Relaxed crystal structures

BaSr3Co4O12 (Pmm2), relaxed in r2SCAN+U:
{"group": "Pmm2", "cell": {"a": 4.723, "b": 5.475, "c": 9.482}, "sites": [["Ba", "1a", 0, 0, 0], ["Sr", "1b", 0, 0.5, 0.4986], ["Sr", "1c", 0.5, 0, 0.3342], ["Sr", "1d", 0.5, 0.5, 0.8301], ["Co", "2e", 0.2499, 0, 0.6619], ["Co", "2f", 0.2499, 0.5, 0.1705], ["O", "1a", 0, 0, 0.5082], ["O", "1b", 0, 0.5, 0.0179], ["O", "1c", 0.5, 0, 0.8161], ["O", "1d", 0.5, 0.5, 0.3221], ["O", "2g", 0, 0.2311, 0.7362], ["O", "2g", 0, 0.2725, 0.2494], ["O", "2h", 0.5, 0.2288, 0.5865], ["O", "2h", 0.5, 0.2713, 0.0932]]}

Sr2CoIrO6 (C2/m), relaxed in r2SCAN+U:
{"group": "I2/m", "cell": {"a": 5.635, "b": 5.563, "c": 7.858, "beta": 89.97}, "sites": [["Sr", "4i", 0.5032, 0, 0.2509], ["Co", "2a", 0, 0, 0], ["Ir", "2c", 0, 0, 0.5], ["O", "4i", 0.0568, 0, 0.2579], ["O", "8j", 0.259, 0.2572, -0.0292]]}

Sr3Co2IrO9 (P-3m1), relaxed in r2SCAN+U:
{"group": "P-3m1", "cell": {"a": 5.497, "c": 6.793}, "sites": [["Sr", "1a", 0, 0, 0], ["Sr", "2d", "1/3", "2/3", 0.3208], ["Co", "2d", "1/3", "2/3", 0.8424], ["Ir", "1b", 0, 0, 0.5], ["O", "3e", 0.5, 0, 0], ["O", "6i", 0.1646, 0.8354, 0.6629]]}

Sr3Co2RhO9 (Cm), relaxed in r2SCAN+U:
{"group": "Cm", "cell": {"a": 9.535, "b": 5.561, "c": 6.762, "beta": 90.55}, "sites": [["Sr", "2a", 0, 0, 0], ["Sr", "2a", 0.3317, 0, 0.3322], ["Sr", "2a", 0.6654, 0, 0.6591], ["Co", "2a", 0.0002, 0, 0.4807], ["Co", "2a", 0.665, 0, 0.1781], ["Rh", "2a", 0.3344, 0, 0.8305], ["O", "2a", 0.1671, 0, 0.6703], ["O", "2a", 0.5109, 0, 0.9853], ["O", "2a", 0.824, 0, 0.3283], ["O", "4b", 0.0727, 0.2523, 0.3334], ["O", "4b", 0.2579, 0.2406, 0.9988], ["O", "4b", 0.4121, 0.2481, 0.667]]}

Sr2CoRhO6 (P-1), relaxed in r2SCAN+U:
{"group": "P-1", "cell": {"a": 5.495, "b": 9.589, "c": 9.681, "alpha": 106.31, "beta": 90.4, "gamma": 90.72}, "sites": [["Sr", "2i", 0.0012, 0.3718, 0.1013], ["Sr", "2i", 0.0033, 0.7951, 0.3543], ["Sr", "2i", 0.4966, 0.1282, 0.8998], ["Sr", "2i", 0.497, 0.2959, 0.3558], ["Co", "1a", 0, 0, 0], ["Co", "1e", 0.5, 0.5, 0], ["Co", "1f", 0.5, 0, 0.5], ["Co", "1g", 0, 0.5, 0.5], ["Rh", "2i", 0.0066, 0.8907, 0.7275], ["Rh", "2i", 0.4979, 0.6105, 0.2723], ["O", "2i", 0.0101, 0.0966, 0.8521], ["O", "2i", 0.019, 0.679, 0.6597], ["O", "2i", 0.2269, 0.0811, 0.4048], ["O", "2i", 0.2328, 0.1255, 0.124], ["O", "2i", 0.235, 0.8778, 0.8836], ["O", "2i", 0.2477, 0.5796, 0.3996], ["O", "2i", 0.2598, 0.414, 0.5933], ["O", "2i", 0.2654, 0.3762, 0.8783], ["O", "2i", 0.2649, 0.6219, 0.1158], ["O", "2i", 0.2681, 0.916, 0.5965], ["O", "2i", 0.4932, 0.8167, 0.3369], ["O", "2i", 0.496, 0.407, 0.1498]]}

Sr4Co3IrO12 (P1), relaxed in r2SCAN+U:
{"group": "P1", "cell": {"a": 5.471, "b": 5.473, "c": 9.62, "alpha": 89.13, "beta": 75.35, "gamma": 60.44}, "sites": [["Sr", "1a", 0, 0, 0], ["Sr", "1a", 0.1313, 0.4424, 0.2788], ["Sr", "1a", 0.3158, 0.8429, 0.5585], ["Sr", "1a", 0.4989, 0.2513, 0.7855], ["Co", "1a", 0.734, 0.143, 0.4217], ["Co", "1a", 0.7476, 0.6276, 0.9002], ["Co", "1a", 0.9491, 0.5244, 0.6362], ["Ir", "1a", 0.5208, 0.7523, 0.1744], ["O", "1a", 0.1021, 0.9669, 0.2468], ["O", "1a", 0.3476, 0.3021, 0.5573], ["O", "1a", 0.4882, 0.526, 0.0307], ["O", "1a", 0.4979, 0.9906, 0.0168], ["O", "1a", 0.5591, 0.7152, 0.7545], ["O", "1a", 0.5658, 0.494, 0.3114], ["O", "1a", 0.5863, 0.9755, 0.2933], ["O", "1a", 0.8778, 0.3048, 0.5134], ["O", "1a", 0.8861, 0.7864, 0.5083], ["O", "1a", 0.9317, 0.5417, 0.0569], ["O", "1a", 0.9842, 0.2762, 0.7837], ["O", "1a", 0.9965, 0.7304, 0.7752]]}

Sr2CoIrO6 (C2/m), relaxed in r2SCAN+U:
{"group": "C2/m", "cell": {"a": 9.67, "b": 5.528, "c": 9.754, "beta": 106.23}, "sites": [["Sr", "4i", 0.3733, 0, 0.1001], ["Sr", "4i", 0.7996, 0, 0.3579], ["Co", "2a", 0, 0, 0], ["Co", "2d", 0.5, 0, 0.5], ["Ir", "4i", 0.114, 0, 0.2712], ["O", "4i", 0.9085, 0, 0.1512], ["O", "8j", 0.1255, 0.2326, 0.1179], ["O", "4i", 0.3228, 0, 0.3363], ["O", "8j", 0.0899, 0.2426, 0.4007]]}

Sr4Co3RhO12 (P1), relaxed in r2SCAN+U:
{"group": "P1", "cell": {"a": 5.462, "b": 5.45, "c": 9.582, "alpha": 90.13, "beta": 76.02, "gamma": 60.57}, "sites": [["Sr", "1a", 0, 0, 0], ["Sr", "1a", 0.1305, 0.4383, 0.2748], ["Sr", "1a", 0.3166, 0.8395, 0.5511], ["Sr", "1a", 0.4991, 0.249, 0.7823], ["Co", "1a", 0.7309, 0.1391, 0.4157], ["Co", "1a", 0.7461, 0.6276, 0.8988], ["Co", "1a", 0.9457, 0.5249, 0.634], ["Rh", "1a", 0.5221, 0.7443, 0.1709], ["O", "1a", 0.1028, 0.9515, 0.246], ["O", "1a", 0.3428, 0.3201, 0.5523], ["O", "1a", 0.4953, 0.5194, 0.0204], ["O", "1a", 0.4954, 0.9875, 0.0169], ["O", "1a", 0.5561, 0.7165, 0.7517], ["O", "1a", 0.5741, 0.4788, 0.3028], ["O", "1a", 0.579, 0.9702, 0.2974], ["O", "1a", 0.8796, 0.3031, 0.5084], ["O", "1a", 0.8775, 0.7919, 0.5091], ["O", "1a", 0.9342, 0.5377, 0.0521], ["O", "1a", 0.9866, 0.276, 0.7783], ["O", "1a", 0.9905, 0.7341, 0.7767]]}
